Relaxed crystal structures

NiCuBe2 (P4/mmm), relaxed in r2SCAN:
{"group": "P4/mmm", "cell": {"a": 2.621, "c": 5.324}, "sites": [["Ni", "1a", 0, 0, 0], ["Cu", "1b", 0, 0, 0.5], ["Be", "2h", 0.5, 0.5, 0.2346]]}

PdCu3Be2 (P4/mmm), relaxed in r2SCAN:
{"group": "P4/mmm", "cell": {"a": 2.732, "c": 8.645}, "sites": [["Pd", "1a", 0, 0, 0], ["Be", "2h", 0.5, 0.5, 0.1699], ["Cu", "2g", 0, 0, 0.3175], ["Cu", "1d", 0.5, 0.5, 0.5]]}

LiPd2Cu (R-3m), relaxed in PBEsol:
{"group": "R-3m", "cell": {"a": 2.703, "c": 25.28}, "sites": [["Li", "3a", 0, 0, 0], ["Cu", "3b", 0, 0, 0.5], ["Pd", "6c", 0, 0, 0.2495]]}

Li2Pd3Cu2 (P-3m1), relaxed in r2SCAN:
{"group": "P-3m1", "cell": {"a": 2.717, "c": 14.571}, "sites": [["Pd", "1a", 0, 0, 0], ["Li", "2d", "1/3", "2/3", 0.1444], ["Pd", "2c", 0, 0, 0.2882], ["Cu", "2d", "1/3", "2/3", 0.5662]]}

Li3Pd4Cu3 (P-6m2), relaxed in r2SCAN:
{"group": "P-6m2", "cell": {"a": 2.717, "c": 20.676}, "sites": [["Li", "1c", "1/3", "2/3", 0], ["Pd", "2g", 0, 0, 0.1007], ["Li", "2h", "1/3", "2/3", 0.2026], ["Pd", "2g", 0, 0, 0.3037], ["Cu", "2i", "2/3", "1/3", 0.4062], ["Cu", "1d", "1/3", "2/3", 0.5]]}

LiPt2Cu (P2/m), relaxed in r2SCAN:
{"group": "P2/m", "cell": {"a": 4.732, "b": 2.727, "c": 4.483, "beta": 110.34}, "sites": [["Li", "1a", 0, 0, 0], ["Cu", "1e", 0.5, 0.5, 0], ["Pt", "1f", 0, 0.5, 0.5], ["Pt", "1g", 0.5, 0, 0.5]]}

LiPt2Cu (Imma), relaxed in r2SCAN:
{"group": "Imma", "cell": {"a": 5.378, "b": 5.354, "c": 7.643}, "sites": [["Li", "4a", 0, 0, 0], ["Cu", "4c", 0.25, 0.25, 0.25], ["Pt", "4b", 0, 0, 0.5], ["Pt", "4d", 0.25, 0.25, 0.75]]}
